Relaxed structures: amorphous SiO2/HfO2 with an oxide layer of 75% Dy and 25% In

Each slab has the added oxide between SiO2 below and HfO2 above. Learned potentials melted, quenched and relaxed it. DFT then relaxed only its middle, for up to 12 steps.

A slab (Dy6Hf24In2O108Si24), relaxed in r2SCAN:
164
Lattice="10.5 0 0 0 10.5 0 0 0 29" pbc="T T F"
O 7.487 4.775 5.067
O 4.785 4.361 5.176
O 6.222 2.207 5.339
O 2.153 3.563 5.536
O 9.976 4.324 5.5
O 9.567 6.902 5.532
Si 6.265 3.812 5.625
O 0.274 1.742 5.826
Si 8.825 5.439 5.83
O 1.538 8.068 5.752
O 9.984 9.557 5.921
O 6.051 10.086 5.899
O 8.296 1.01 5.992
Si 0.625 3.317 6.07
Si 3.409 4.463 6.059
O 2.889 5.972 6.081
O 4.306 8.141 6.156
Si 6.728 1.001 6.323
Si 10.488 8.053 6.27
Si 9.77 0.587 6.413
Si 2.859 7.511 6.52
Si 5.507 8.925 6.902
O 6.395 3.799 7.246
O 8.242 5.737 7.316
O 6.797 7.999 7.34
O 0.604 3.731 7.624
O 3.838 4.085 7.593
O 0.049 7.833 7.922
O 9.853 0.628 8.02
O 6.477 1.127 7.951
Si 7.15 6.618 8.133
O 2.609 7.785 8.104
O 4.895 9.647 8.22
Si 5.287 4.387 8.255
O 5.663 5.964 8.321
Si 1.285 8.206 8.928
Si 5.631 0.328 9.098
Si 0.871 3.449 9.196
O 1.297 9.786 9.188
Si 0.262 0.529 9.374
O 1.175 1.884 9.384
O 5.343 3.529 9.58
O 7.624 6.915 9.648
O 2.236 4.173 9.756
O 4.331 0.672 10.04
O 10.125 3.968 10.13
O 6.795 0.334 10.291
O 1.247 7.429 10.347
O 10.017 0.487 10.77
Si 5.663 3.871 11.105
O 5.955 5.44 11.237
Si 7.25 6.443 11.156
Si 2.714 4.102 11.292
Si 4.15 0.046 11.544
O 6.821 2.84 11.529
Si 9.729 4.55 11.637
O 8.414 5.48 11.647
Si 6.849 1.205 11.662
O 2.826 5.672 11.74
O 4.655 9.008 11.745
O 4.221 3.571 11.837
Si 1.486 6.719 11.772
O 1.804 3.126 12.149
O 0.346 5.631 12.056
O 6.936 7.736 12.078
O 2.764 0.43 12.209
O 5.333 0.958 12.399
Dy 0.184 1.575 12.516
O 9.571 3.374 12.706
O 7.941 0.798 12.773
Si 5.6 8.258 12.879
O 1.821 7.494 13.11
Dy 3.294 2.037 13.603
O 4.971 7.007 13.637
Dy 3.196 6.1 14.047
O 5.873 9.343 14.084
O 1.331 1.849 14.444
In 6.734 0.771 14.462
O 3.359 3.961 14.937
O 6.89 2.654 15.216
O 4.48 1.297 15.37
O 2.782 9.139 15.498
Dy 1.316 3.352 15.934
In 4.686 9.726 15.854
O 10.303 4.996 15.958
Dy 8.497 3.767 16.086
Dy 5.086 3.408 16.207
O 2.849 6.572 16.203
O 0.433 7.756 16.266
Si 2.019 8.008 16.322
O 6.68 10.403 16.368
O 6.695 5.025 16.501
O 9.996 2.157 16.7
Hf 10.21 6.335 17.489
O 2.221 2.684 17.837
O 8.367 7.299 17.843
O 2.311 8.177 17.931
O 4.647 4.753 18.048
O 5.119 7.306 18.041
O 8.739 4.822 18.105
O 4.735 10.056 18.074
Hf 6.735 0.593 18.202
O 1.434 5.31 18.223
Hf 6.791 6.066 18.187
O 8.594 10.072 18.189
O 1.441 0.104 18.285
Hf 10.077 0.968 18.262
O 5.205 2.13 18.297
Hf 3.287 6.322 18.361
Hf 3.265 1.033 18.599
O 8.004 2.121 18.59
O 10.453 7.634 19.296
O 10.431 2.413 19.599
Hf 1.539 3.739 19.604
Hf 8.644 8.588 19.558
Hf 4.835 3.622 19.684
Hf 8.733 3.66 19.701
Hf 5.044 8.647 19.665
Hf 1.515 8.948 19.658
O 6.74 4.625 19.917
O 6.84 7.582 19.873
O 3.315 7.572 19.998
O 6.613 10.182 20.026
O 3.241 2.37 20.085
O 3.261 4.93 20.109
O 3.265 10.168 20.147
O 10.322 4.836 20.218
O 10.25 10.061 20.159
O 1.524 3.714 21.782
O 5.026 3.711 21.78
O 8.521 3.713 21.779
O 1.528 8.964 21.786
O 5.022 8.962 21.78
O 8.523 8.962 21.783
O 1.524 0.992 21.978
O 5.022 0.99 21.979
O 8.523 0.989 21.976
O 1.524 6.242 21.977
O 5.024 6.239 21.974
O 8.524 6.241 21.977
Hf 3.274 5.127 22.263
Hf 6.773 5.127 22.263
Hf 10.273 5.129 22.264
Hf 3.272 10.377 22.268
Hf 6.771 10.377 22.265
Hf 10.273 10.379 22.267
Hf 1.523 2.465 23.367
Hf 5.023 2.465 23.367
Hf 8.522 2.465 23.364
Hf 1.525 7.713 23.369
Hf 5.024 7.714 23.365
Hf 8.524 7.714 23.368
O 3.274 3.76 23.738
O 6.773 3.761 23.741
O 10.27 3.761 23.738
O 3.277 9.009 23.744
O 6.771 9.01 23.739
O 10.273 9.01 23.742
O 3.271 1.318 23.793
O 6.773 1.319 23.789
O 10.273 1.319 23.791
O 3.275 6.566 23.789
O 6.774 6.568 23.789
O 10.275 6.568 23.791

A slab (Dy6Hf24In2O108Si24), relaxed in r2SCAN:
164
Lattice="10.5 0 0 0 10.5 0 0 0 29" pbc="T T F"
O 8.751 1.072 5.293
O 0.899 1.515 5.41
O 9.747 3.645 5.501
O 7.981 8.925 5.571
O 6.188 0.344 5.771
O 3.649 1.097 5.825
O 9.071 6.394 5.777
Si 9.928 2.061 5.881
Si 7.746 10.481 6.01
O 7.373 4.471 6.149
Si 8.949 4.845 6.282
Si 2.13 1.106 6.408
Si 8.864 7.868 6.452
O 10.311 8.581 6.531
Si 5.07 1.144 6.623
O 5.533 2.681 6.789
O 1.906 10.106 6.985
Si 6.373 3.944 7.3
O 9.815 1.931 7.51
O 2.064 2.247 7.542
O 8.029 0.079 7.616
O 5.334 5.141 7.641
Si 0.784 9.171 7.668
O 9.45 4.824 7.839
O 8.181 7.773 7.937
O 4.922 0.519 8.123
Si 9.256 0.728 8.449
O 1.421 7.861 8.354
O 7.304 3.575 8.594
O 10.433 10.126 8.68
O 3.167 4.187 8.79
Si 4.35 5.271 8.909
Si 2.384 2.801 9.005
O 3.718 6.763 8.989
Si 8.427 4.666 9.122
Si 7.45 7.535 9.33
O 6.015 8.263 9.313
O 7.446 5.94 9.456
Si 2.543 7.708 9.493
Si 4.853 1.132 9.621
O 3.379 9.059 9.732
O 3.377 1.754 9.778
O 8.836 1.139 9.984
O 5.881 2.296 10.081
O 1.169 2.815 10.101
O 5.031 4.933 10.341
Si 4.906 8.893 10.335
O 9.266 4.422 10.437
O 8.308 8.1 10.583
O 5.225 10.446 10.629
O 1.855 7.168 10.863
O 2.829 4.089 11.521
Si 8.701 0.996 11.624
Si 6.359 2.544 11.608
Si 1.627 3.025 11.653
Si 4.348 4.466 11.717
O 4.897 8.059 11.668
Si 8.851 8.432 12.046
O 7.123 1.191 12.054
O 9.169 10.008 12.106
O 7.184 3.793 12.225
O 1.539 9.406 12.205
O 4.943 3.015 12.35
O 10.204 7.514 12.339
Si 1.316 7.79 12.252
O 1.9 1.601 12.521
O 9.466 2.079 12.528
Dy 9.151 4.62 12.492
O 0.699 3.839 12.669
O 4.691 5.581 12.822
Si 1.979 0.093 13.209
O 7.88 7.966 13.249
O 2.11 7.174 13.533
Dy 4.302 7.652 13.581
O 3.531 10.198 13.6
Dy 5.8 4.306 14.18
Dy 0.299 2.416 14.325
O 1.009 0.167 14.52
O 7.715 5.324 14.538
O 5.753 9.336 14.586
O 3.516 3.941 14.659
O 0.057 4.979 14.807
Si 4.512 10.354 14.933
Hf 7.514 8.405 15.14
O 4.806 1.379 15.286
Dy 2.15 5.561 15.345
O 4.547 6.375 15.45
O 8.967 2.916 15.58
O 8.636 9.933 15.637
O 1.669 2.758 16.031
Hf 9.016 5.002 15.983
O 3.666 9.57 16.058
O 9.158 7.306 16.184
Hf 3.852 2.899 16.258
Dy 0.221 9.036 16.259
O 5.609 3.944 16.408
O 1.769 7.525 16.528
In 8.403 1.289 16.623
O 6.584 7.591 16.759
Hf 5.441 5.849 17.156
O 3.084 4.658 17.345
O 10.437 4.46 17.577
Hf 3.207 8.488 17.622
O 6.776 0.951 17.657
O 10.312 1.129 17.667
O 7.558 5.462 17.712
Hf 1.145 2.693 17.917
O 3.1 1.934 17.987
Hf 8.218 7.524 18.175
O 9.752 8.918 18.263
O 4.078 6.867 18.406
O 1.866 9.657 18.521
O 4.567 9.668 18.748
O 5.181 4.774 19.213
O 7.084 8.664 19.192
Hf 6.564 0.038 19.345
Hf 3.13 5.214 19.308
Hf 3.32 0.554 19.399
Hf 10.319 10.48 19.398
O 1.577 3.882 19.539
Hf 10.343 5.072 19.522
In 7.102 4.316 19.567
O 8.945 3.662 19.796
O 8.857 6.517 19.825
O 8.547 0.753 19.867
O 1.39 1.27 19.899
O 1.578 6.436 19.885
O 5.101 1.377 19.999
O 3.348 0.034 21.559
O 6.851 0.032 21.56
O 10.346 0.039 21.561
O 3.346 5.282 21.564
O 6.847 5.283 21.561
O 10.354 5.289 21.566
O 3.349 2.56 21.756
O 6.851 2.559 21.755
O 10.349 2.567 21.752
O 3.349 7.809 21.758
O 6.851 7.809 21.756
O 10.351 7.815 21.755
Hf 1.597 1.448 22.042
Hf 5.098 1.446 22.043
Hf 8.601 1.447 22.045
Hf 5.099 6.696 22.047
Hf 8.601 6.698 22.046
Hf 1.599 6.696 22.05
Hf 3.348 4.031 23.147
Hf 6.85 4.031 23.145
Hf 10.35 4.033 23.147
Hf 3.35 9.283 23.144
Hf 6.851 9.282 23.145
Hf 10.35 9.285 23.145
O 1.598 0.077 23.514
O 5.099 0.075 23.516
O 8.598 0.075 23.52
O 1.599 5.326 23.526
O 5.098 5.324 23.519
O 8.597 5.325 23.517
O 1.597 2.883 23.571
O 5.1 2.883 23.57
O 8.601 2.884 23.573
O 1.599 8.136 23.574
O 5.1 8.134 23.57
O 8.601 8.134 23.573

A slab (Dy6Hf24In2O108Si24), relaxed in r2SCAN:
164
Lattice="10.5 0 0 0 10.5 0 0 0 30" pbc="T T F"
O 8.5 3.417 5.258
O 6.526 1.433 5.777
Si 7.221 2.867 6.178
O 3.839 0.305 6.346
O 5.876 3.805 6.391
Si 9.366 3.855 6.648
Si 5.399 0.698 6.743
O 9.153 5.465 6.8
O 0.466 3.497 6.868
O 6.089 9.77 7.01
O 1.533 9.385 7.197
Si 2.679 0.043 7.494
O 8.234 2.994 7.53
O 3.312 3.668 7.491
O 7.688 7.738 7.588
O 1.906 1.447 7.726
Si 4.943 3.433 7.701
Si 1.785 3.06 7.793
O 5.182 1.82 7.933
Si 8.811 6.591 7.921
O 10.291 7.312 8.113
Si 6.584 8.789 8.178
Si 1.046 8.331 8.376
O 2.461 7.602 8.819
O 5.242 8.067 8.8
O 3.459 9.999 8.84
O 5.672 4.279 8.881
O 8.081 5.749 9.118
O 7.314 9.8 9.227
O 1.367 3.552 9.289
Si 3.756 8.474 9.372
O 0.505 9.265 9.59
Si 6.823 4.961 9.857
O 7.521 3.653 10.583
Si 7.957 9.701 10.724
O 9.28 0.149 10.816
Si 1.836 3.627 10.83
O 3.283 2.837 10.899
O 3.504 8.551 10.946
O 6.152 5.862 11.008
Si 0.25 9.978 10.965
O 1.442 0.518 11.327
O 8.393 8.227 11.334
O 2.063 5.093 11.499
O 0.566 2.998 11.653
O 4.465 0.487 11.802
O 6.875 10.248 11.751
Si 4.165 2.074 12.03
Si 7.217 3.178 12.078
O 5.664 2.653 12.206
O 0.224 8.915 12.194
O 8.506 2.21 12.53
Si 3.335 8.638 12.539
Si 9.363 8.146 12.69
Si 5.608 10.217 12.705
Si 10.063 2.603 12.849
Si 1.857 0.761 12.886
Si 2.595 5.653 12.953
O 9.769 6.592 13.001
O 2.674 7.272 12.99
O 4.944 8.684 12.973
O 7.276 4.389 13.149
Dy 5.864 6.118 13.122
O 2.963 1.932 13.205
O 4.037 5.089 13.307
O 2.526 9.837 13.336
O 0.393 1.289 13.56
O 9.85 3.981 13.713
O 8.723 8.914 13.936
O 5.9 0.286 14.139
O 1.446 5.378 14.084
Si 10.344 5.521 14.088
Hf 7.903 3.943 15.125
O 6.725 5.648 15.225
Dy 9.446 10.47 15.339
O 6.268 2.93 15.357
O 9.123 2.25 15.502
O 9.579 5.695 15.497
O 5.523 7.72 15.928
Dy 5.715 9.789 15.989
O 10.381 8.951 16.447
Si 6.13 6.38 16.556
O 7.604 0.109 16.733
O 0.875 1.161 16.782
O 4.506 0.761 17.046
In 9.408 7.293 16.991
In 6.473 2.045 17.102
Dy 2.706 2.232 17.082
Hf 9.985 2.647 17.29
O 8.131 3.79 17.252
O 1.036 3.863 17.312
O 5.021 5.547 17.379
O 7.447 6.556 17.563
O 9.572 1.216 18.713
O 9.882 6.132 18.676
Dy 0.887 10.22 18.826
O 2.713 1.088 18.896
O 2.952 3.6 18.925
O 9.584 8.808 18.94
O 6.002 9.063 18.898
O 6.162 1.275 18.954
O 2.652 6.185 18.996
O 2.842 9.012 18.951
O 6.214 3.965 19.092
Hf 8.069 4.928 19.084
Dy 7.912 10.295 19.12
O 9.752 3.705 19.189
Hf 1.057 4.965 19.221
Hf 4.385 5.047 19.209
Hf 4.39 10.392 19.266
O 7.811 6.568 20.308
O 4.68 6.598 20.43
Hf 9.709 7.636 20.524
Hf 2.65 7.704 20.461
O 0.902 1.262 20.633
Hf 2.68 2.348 20.589
Hf 9.664 2.278 20.631
Hf 6.215 2.528 20.602
Hf 6.222 7.888 20.566
O 0.886 6.486 20.694
O 4.459 1.278 20.773
O 7.927 1.304 20.8
O 1.129 3.831 20.943
O 0.948 8.986 20.902
O 4.451 3.839 21.012
O 7.964 3.868 20.968
O 7.943 9.03 21.02
O 4.447 9.107 21
O 2.715 7.932 22.65
O 2.713 2.68 22.659
O 6.21 2.684 22.661
O 9.716 2.688 22.657
O 6.214 7.936 22.654
O 9.714 7.938 22.658
O 2.714 5.206 22.846
O 6.216 5.211 22.849
O 6.216 10.463 22.847
O 9.716 10.464 22.844
O 9.713 5.215 22.855
O 2.716 10.459 22.852
Hf 0.961 4.096 23.141
Hf 4.464 4.091 23.14
Hf 7.965 4.098 23.142
Hf 0.965 9.346 23.136
Hf 4.466 9.345 23.136
Hf 7.966 9.347 23.137
Hf 2.715 1.429 24.243
Hf 6.216 1.429 24.242
Hf 9.716 1.431 24.239
Hf 2.716 6.679 24.233
Hf 6.215 6.682 24.237
Hf 9.715 6.685 24.243
O 0.961 2.723 24.615
O 4.46 2.724 24.619
O 7.967 2.723 24.612
O 0.967 7.975 24.609
O 4.464 7.974 24.608
O 7.964 7.976 24.61
O 0.963 0.281 24.665
O 4.468 0.282 24.664
O 7.966 0.281 24.665
O 0.967 5.534 24.666
O 4.465 5.533 24.66
O 7.963 5.534 24.671

A slab (Dy6Hf24In2O108Si24), relaxed in r2SCAN:
164
Lattice="10.5 0 0 0 10.5 0 0 0 29" pbc="T T F"
O 1.021 2.878 5.333
O 8.848 3.365 5.312
O 9.662 0.844 5.463
O 3.728 3.622 5.498
O 1.872 5.429 5.519
O 8.555 5.945 5.542
O 8.934 8.699 5.46
O 5.6 1.878 5.801
O 6.349 4.383 5.794
Si 10.038 2.383 5.852
Si 2.183 3.877 5.928
Si 7.954 4.515 6.059
O 3.03 7.819 6.147
Si 5.149 3.364 6.246
Si 8.817 10.15 6.195
Si 9.135 7.288 6.261
O 4.617 9.996 6.315
O 7.244 10.468 6.311
O 0.26 7.228 6.439
Si 1.817 6.752 6.475
Si 5.798 0.552 6.691
Si 4.233 8.568 6.981
O 5.679 7.827 7.177
O 10.024 2.492 7.48
O 2.139 3.711 7.549
O 8.223 7.359 7.62
O 8.171 4.303 7.674
O 9.385 9.998 7.696
O 4.959 3.397 7.874
O 2.187 6.271 7.986
O 5.723 0.973 8.273
Si 6.803 7.678 8.346
Si 9.48 3.697 8.422
O 0.044 4.913 8.525
O 3.749 8.803 8.496
O 1.15 9.013 8.493
Si 1.66 4.864 8.581
Si 5.202 2.289 9.007
Si 10.202 9.527 8.977
O 6.527 6.362 9.318
O 7.007 8.89 9.422
Si 2.455 8.87 9.51
O 3.702 2.163 9.561
O 9.085 3.164 9.856
O 9.518 8.358 9.877
O 10.061 0.329 10.048
O 6.372 2.733 10.018
O 2.072 4.254 10.021
O 2.087 7.642 10.512
O 2.553 10.161 10.471
Si 8.103 8.605 10.615
Si 3.018 3.105 10.669
Si 7.74 3.145 10.729
Si 6.732 6.077 10.917
O 7.486 4.653 11.293
O 4.833 0.636 11.405
O 4.21 3.855 11.449
Si 9.374 0.625 11.51
O 7.68 7.297 11.452
O 5.291 6.154 11.612
O 8.221 9.884 11.635
Si 3.26 0.507 11.675
O 8.169 1.87 11.697
O 2.385 2.001 11.691
Si 2.165 7.391 12.146
O 2.596 5.738 12.206
Si 4.168 5.234 12.285
O 10.333 0.755 12.741
O 3.495 8.04 12.698
Dy 6.393 0.634 12.777
O 0.879 7.529 13.111
O 2.971 0.109 13.203
O 5.918 9.345 13.787
O 10.496 4.311 13.866
O 4.294 4.886 13.852
O 7.02 6.21 13.856
Dy 1.45 1.346 14.106
In 8.782 5.171 14.215
O 5.561 1.863 14.283
Dy 1.903 5.079 14.316
Dy 3.833 8.818 14.645
Hf 7.091 8.122 14.811
O 7.376 3.896 15.096
O 2.402 3.119 15.224
Hf 5.76 5.267 15.224
O 8.431 9.69 15.186
O 5.31 7.208 15.306
Dy 0.306 8.321 15.262
O 8.876 6.986 15.389
O 1.62 10.156 15.419
O 2.188 6.844 15.484
Si 5.39 1.36 15.767
O 4.376 0.123 15.95
O 6.811 1.236 16.601
O 4.762 2.395 16.891
O 6.892 8.443 16.929
O 4.226 5.127 16.95
O 9.43 1.388 17.104
Hf 2.962 3.344 17.134
Dy 8.122 3.279 17.077
O 6.767 5.309 17.086
O 9.385 5.147 17.221
O 1.481 8.402 17.213
Hf 8.196 10.217 17.156
O 4.014 8.425 17.31
O 9.45 8.525 17.31
In 2.721 10.262 17.375
Hf 2.749 6.784 17.519
Hf 8.17 6.811 17.538
O 1.68 4.824 17.553
O 1.831 1.839 17.72
Hf 0.122 1.373 18.745
Hf 5.472 5.081 18.712
Hf 5.497 8.591 18.652
O 6.663 10.32 18.696
Hf 5.541 1.581 18.775
O 6.694 3.252 18.786
Hf 0.134 5.138 18.776
Hf 0.277 8.55 18.827
O 6.643 6.885 18.978
O 1.349 10.239 19.009
O 4.069 3.335 19.148
O 9.748 3.267 19.128
O 1.376 6.793 19.068
O 4.16 10.451 19.11
O 4.11 6.659 19.183
O 9.343 6.776 19.221
O 9.32 10.285 19.172
O 0.017 1.548 20.848
O 5.27 1.551 20.868
O 0.018 5.043 20.852
O 5.268 5.05 20.867
O 0.018 8.549 20.85
O 5.271 8.545 20.866
O 7.989 5.046 21.045
O 7.99 8.544 21.042
O 2.742 1.547 21.055
O 7.989 1.544 21.052
O 2.744 5.043 21.058
O 2.745 8.549 21.057
Hf 9.107 3.296 21.33
Hf 9.108 6.795 21.33
Hf 3.858 10.298 21.35
Hf 9.106 10.295 21.329
Hf 3.86 3.295 21.353
Hf 3.861 6.797 21.351
Hf 1.265 1.545 22.438
Hf 6.525 1.543 22.449
Hf 1.27 5.042 22.44
Hf 6.525 5.045 22.447
Hf 1.269 8.546 22.438
Hf 6.527 8.542 22.445
O 5.231 3.299 22.827
O 10.475 3.294 22.805
O 5.229 6.796 22.826
O 10.476 6.796 22.804
O 5.229 10.298 22.822
O 10.473 10.301 22.804
O 2.417 3.292 22.874
O 7.673 3.296 22.863
O 2.416 6.795 22.867
O 7.674 6.795 22.861
O 2.415 10.295 22.871
O 7.673 10.289 22.863

A slab (Dy6Hf24In2O108Si24), relaxed in r2SCAN:
164
Lattice="10.5 0 0 0 10.5 0 0 0 29" pbc="T T F"
O 0.058 4.29 5.068
O 0.013 8.662 5.06
O 8.322 10.027 5.139
O 9.067 2.102 5.176
O 1.52 6.485 5.311
O 8.272 7.332 5.334
O 2.605 4.09 5.433
O 2.578 8.879 5.4
O 6.614 1.457 5.457
O 8.034 4.657 5.53
Si 9.26 3.594 5.737
Si 9.034 8.709 5.709
Si 8.101 0.973 5.813
Si 1.323 4.971 5.808
Si 1.286 8.006 5.788
O 4.821 10.1 5.823
O 4.25 2.17 5.917
O 4.728 7.453 5.954
Si 3.943 8.838 6.25
Si 5.319 1.043 6.313
Si 3.852 3.66 6.345
O 4.949 4.838 6.255
Si 8.076 6.075 6.337
Si 5.199 6.271 6.96
O 6.773 6.34 7.221
O 9.126 8.83 7.334
O 8.233 0.871 7.435
O 9.481 3.463 7.354
O 1.112 4.947 7.436
O 9.29 6.03 7.419
O 1.049 8.034 7.401
O 3.565 8.89 7.829
O 5.707 0.946 7.903
O 3.523 3.583 7.905
Si 10.117 4.784 8.058
Si 10.39 8.672 8.337
O 4.507 6.543 8.407
Si 7.152 0.854 8.654
O 1.491 1.993 8.682
O 0.435 10.12 8.741
Si 2.74 2.984 9.139
Si 3.976 7.953 9.105
O 7.381 9.965 9.425
Si 0.912 0.806 9.711
O 10.087 4.767 9.678
O 10.075 7.841 9.681
O 6.792 2.005 9.774
O 3.989 2.388 10.033
O 5.057 8.848 9.979
O 2.152 4.178 10.056
O 2.773 7.614 10.069
Si 6.579 9.044 10.506
O 10.222 1.318 10.617
Si 5.479 2.475 10.637
O 2.069 0.098 10.656
O 7.191 7.611 10.741
Si 0.821 4.583 10.831
Dy 8.848 6.465 11.044
Dy 1.184 8.229 11.2
O 6.015 3.831 11.347
O 0.775 6.019 11.573
O 5.21 1.403 11.925
O 6.755 9.907 11.918
O 0.418 3.61 12.017
In 3.133 0.428 12.402
O 7.713 2.084 12.385
O 8.351 4.734 12.4
Si 6.637 0.84 12.642
Si 7.125 3.71 12.587
Dy 10.069 1.655 12.716
O 9.668 7.559 12.778
O 2.004 9.114 12.992
O 9.37 10.181 13.239
O 1.811 1.578 13.474
Dy 0.082 5.059 13.721
O 4.332 9.555 13.702
Si 9.249 8.723 13.853
O 6.357 3.683 13.97
O 3.305 7.011 14.033
Si 3.059 8.597 14.108
O 6.456 0.76 14.226
O 10.138 3.075 14.681
O 7.903 8.361 14.695
O 2.1 4.374 14.806
In 6.072 9.321 14.972
O 10.368 8.531 15.109
Hf 1.54 2.34 15.329
O 9.452 5.561 15.475
Hf 3.447 5.668 15.493
O 2.467 9.022 15.562
Dy 5.793 2.5 15.662
O 0.777 0.505 15.909
Si 0.949 9.425 15.978
O 3.432 1.981 16.123
O 5.22 7.819 16.145
O 5.005 4.654 16.278
O 5.432 0.077 16.664
Hf 9.289 3.971 16.69
O 7.636 2.745 16.795
Dy 9.129 7.302 16.788
O 2.349 6.283 16.932
O 0.542 2.915 17.12
O 0.656 8.795 17.459
O 7.751 5.457 17.62
O 7.639 8.804 17.586
Hf 3.978 0.976 17.74
Hf 5.608 8.623 17.889
O 10.307 5.454 18.007
O 5.385 2.327 18.214
Hf 5.481 4.998 18.225
O 8.995 0.812 18.38
O 3.737 9.424 18.351
Hf 1.806 5.433 18.637
O 2.113 0.903 18.724
O 3.638 4.68 18.735
Hf 0.247 1.851 18.831
Hf 7.387 2.035 18.799
O 5.582 6.865 18.788
O 9.064 3.35 18.909
O 9.144 7.5 19.15
Hf 1.907 9.105 19.096
Hf 8.55 9.481 19.275
Hf 8.681 5.532 19.396
O 6.586 10.389 19.41
O 1.279 3.647 19.626
O 6.678 4.078 19.749
O 0.229 10.138 19.796
O 1.64 7.079 19.856
O 7.758 1.537 20.851
O 10.386 1.885 20.984
O 2.7 9.53 20.972
O 10.082 5.213 21.099
O 7.823 6.229 21.21
O 4.406 5.443 21.327
O 7.995 9.06 21.266
O 5.311 8.818 21.408
Hf 1.199 0.267 21.608
Hf 0.914 3.612 21.572
Hf 5.898 3.925 21.593
Hf 6.34 0.163 21.675
O 5.203 2.003 21.748
Hf 0.806 6.874 21.83
O 0.348 8.843 21.944
O 2.226 2.163 22.099
Hf 6.477 7.347 22.355
Hf 8.897 1.848 22.518
O 7.531 3.343 22.64
O 1.842 5.069 22.578
Hf 8.686 5.156 22.735
Hf 3.685 8.983 22.811
O 6.408 5.419 23.042
O 2.389 7.397 23.037
Hf 9.07 9.127 22.977
O 10.218 0.399 23.128
Hf 3.696 5.656 23.142
O 7.72 0.305 23.184
Hf 3.812 1.754 23.181
O 9.994 3.537 23.161
O 9.769 6.816 23.221
O 2.491 0.045 23.341
O 5.004 0.064 23.301
O 4.774 7.369 23.575
O 4.143 3.704 23.656
O 7.536 8.105 23.748

A slab (Dy6Hf24In2O108Si24), relaxed in r2SCAN:
164
Lattice="10.5 0 0 0 10.5 0 0 0 29" pbc="T T F"
O 4.976 3.59 5.26
O 7.311 4.863 5.312
O 5.118 6.359 5.321
O 6.064 8.851 5.373
O 5.819 0.955 5.462
O 8.28 0.032 5.593
O 0.345 1.408 5.639
O 8.697 2.614 5.566
O 3.318 1.573 5.739
Si 5.746 4.946 5.777
Si 4.845 2.131 6.012
O 3.46 8.271 5.976
Si 6.719 10.214 5.997
Si 9.296 1.217 6.143
Si 8.514 4.124 6.124
O 9.864 5.05 6.07
Si 5.002 7.804 6.05
Si 1.825 1.175 6.317
O 1.703 10.051 6.322
O 1.164 7.209 6.528
Si 2.095 8.552 6.802
Si 0.31 5.913 7.102
O 5.679 4.941 7.409
O 5.481 2.404 7.522
O 1.847 2.175 7.605
O 7.958 3.794 7.621
O 6.62 9.999 7.635
O 5.318 7.782 7.65
O 9.252 0.925 7.772
O 1.253 4.799 7.834
Si 6.4 3.652 8.093
O 9.771 6.56 8.127
O 2.117 8.838 8.401
Si 1.799 3.466 8.583
Si 5.643 9.071 8.584
O 8.858 8.914 8.801
O 4.357 10.012 8.902
Si 9.217 10.458 9.019
O 3.17 3.84 9.324
Si 9.701 7.59 9.402
O 0.242 0.033 9.533
Si 2.898 9.749 9.534
O 0.754 2.776 9.684
O 6.411 3.706 9.693
O 0.72 7.554 9.88
O 6.146 8.567 10.046
O 2.479 0.736 10.127
O 8.367 0.551 10.281
Si 0.966 1.287 10.278
O 2.945 6.188 10.416
Si 3.16 4.617 10.782
O 6.415 6.119 10.847
O 2.827 8.788 10.812
Si 1.984 7.401 10.881
O 8.956 7.38 10.858
Si 6.138 4.542 11.05
Si 6.019 7.605 11.367
O 4.599 4.358 11.48
Si 9.071 0.622 11.732
O 0.127 1.235 11.73
O 1.999 4.03 11.659
O 7.096 3.968 12.206
O 1.375 7.222 12.323
Si 8.773 8.045 12.334
O 4.771 7.676 12.351
O 9.293 9.641 12.421
O 7.153 8.132 12.502
O 8.219 1.599 12.658
Si 8.098 3.158 13.168
O 9.52 3.876 13.311
In 1.063 3.689 13.372
O 9.373 7.248 13.61
O 1.907 1.906 13.957
Hf 0.868 7.209 14.205
O 1.631 5.371 14.369
Dy 5.247 8.201 14.376
Dy 0.374 0.511 14.45
O 1.333 9.114 14.528
O 7.403 3.092 14.645
O 3.407 7.332 15.22
O 9.032 1.106 15.39
O 4.536 10.278 15.44
Dy 3.306 1.905 15.661
O 6.538 7.059 15.748
Si 8.255 2.405 15.905
Dy 8.588 5.81 15.885
O 4.592 3.712 15.99
Dy 3.019 5.248 16.05
In 2.833 9.191 16.033
O 0.044 6.92 16.114
O 1.715 3.415 16.244
O 9.255 3.67 16.267
O 1.598 0.543 16.428
O 7.112 2.157 17.093
O 7.067 5.242 17.55
Dy 5.827 0.063 17.738
Hf 0.388 3.641 17.688
O 4.52 8.673 17.745
O 7.181 8.838 17.672
O 4.432 1.843 17.773
Hf 5.604 3.695 17.772
O 4.51 5.579 17.823
Hf 6.028 7.166 17.765
O 1.856 8.711 17.779
O 9.821 1.779 17.906
O 9.646 5.498 17.928
O 1.775 5.352 18.023
O 9.883 8.997 17.992
Hf 0.578 0.156 18.218
Hf 0.485 7.153 18.21
O 1.652 2.501 18.799
O 7.325 0.269 19.343
Hf 8.383 8.933 19.341
Hf 8.46 1.917 19.407
O 7.126 3.51 19.405
Hf 8.287 5.261 19.4
O 7.265 7.061 19.416
Hf 3.26 8.827 19.387
O 2.09 0.05 19.514
Hf 3.308 1.758 19.455
Hf 3.269 5.601 19.452
O 4.306 3.686 19.686
O 2.003 7.189 19.712
O 4.582 0.047 19.797
O 9.734 3.683 19.822
O 9.799 0.177 19.919
O 4.559 7.141 19.875
O 9.761 7.179 19.864
O 3.367 1.893 21.519
O 8.618 1.889 21.518
O 3.369 5.386 21.514
O 8.616 5.391 21.514
O 3.366 8.903 21.511
O 8.615 8.901 21.51
O 0.642 1.891 21.717
O 5.892 1.888 21.708
O 0.639 5.388 21.711
O 5.89 5.384 21.715
O 0.64 8.893 21.707
O 5.889 8.888 21.711
Hf 4.773 0.139 22
Hf 10.023 0.141 22.002
Hf 4.774 3.635 22.005
Hf 10.026 3.638 22.006
Hf 4.779 7.137 22.001
Hf 10.027 7.141 21.998
Hf 2.11 1.89 23.105
Hf 7.357 1.886 23.1
Hf 2.112 5.388 23.096
Hf 7.362 5.385 23.099
Hf 2.111 8.893 23.095
Hf 7.362 8.89 23.096
O 0.958 0.138 23.529
O 3.4 0.141 23.473
O 6.206 0.139 23.526
O 8.649 0.138 23.475
O 0.961 3.642 23.532
O 3.402 3.64 23.477
O 6.209 3.634 23.53
O 8.649 3.64 23.474
O 0.965 7.141 23.52
O 3.403 7.142 23.467
O 6.215 7.136 23.526
O 8.654 7.142 23.467
